Relaxed structures from a DFT study of anatase TiO2 with 4 Sc for Ti and 4 Ta for Ti in 8 formula units; lowest arrangement found, stress-free

They can include metastable forms, forms that only their symmetry keeps from distorting, and reference structures, such as a clean host or a free molecule. Many lattices were held, and may come from another functional. Learned potentials proposed many of the starting structures, and made any amorphous part.

A crystal, started in the anatase structure (ScTaO4), loosely relaxed in PBEsol with the lattice free:
{"group": "P4_122", "cell": {"a": 5.543, "c": 10.219}, "sites": [["O", "8d", 0.0103, 0.2573, 0.7064], ["O", "8d", 0.2586, 0.4958, 0.951], ["Sc", "4a", 0, 0.2457, 0.5], ["Ta", "4b", 0.2436, 0.5, 0.75]]}

A crystal, started in the anatase structure (ScTaO4), relaxed in PBEsol with the lattice free:
{"group": "P2/c", "cell": {"a": 5.539, "b": 5.549, "c": 5.78, "beta": 117.92}, "sites": [["O", "4g", 0.1927, 0.381, 0.652], ["O", "4g", 0.2871, 0.1345, 0.3369], ["Sc", "2f", 0.5, 0.1242, 0.75], ["Ta", "2e", 0, 0.3657, 0.25]]}

A crystal, started in the anatase structure (ScTaO4), relaxed in r2SCAN+rVV10 with the lattice free:
{"group": "P2/c", "cell": {"a": 5.546, "b": 5.555, "c": 5.763, "beta": 117.93}, "sites": [["O", "4g", 0.1931, 0.3814, 0.653], ["O", "4g", 0.2859, 0.1345, 0.335], ["Sc", "2f", 0.5, 0.1248, 0.75], ["Ta", "2e", 0, 0.3652, 0.25]]}

A crystal, started in the anatase structure (ScTaO4), relaxed in LDA with the lattice free:
{"group": "P2/c", "cell": {"a": 5.497, "b": 5.506, "c": 5.739, "beta": 117.91}, "sites": [["O", "4g", 0.1932, 0.3805, 0.6524], ["O", "4g", 0.2879, 0.1338, 0.3371], ["Sc", "2f", 0.5, 0.124, 0.75], ["Ta", "2e", 0, 0.3655, 0.25]]}
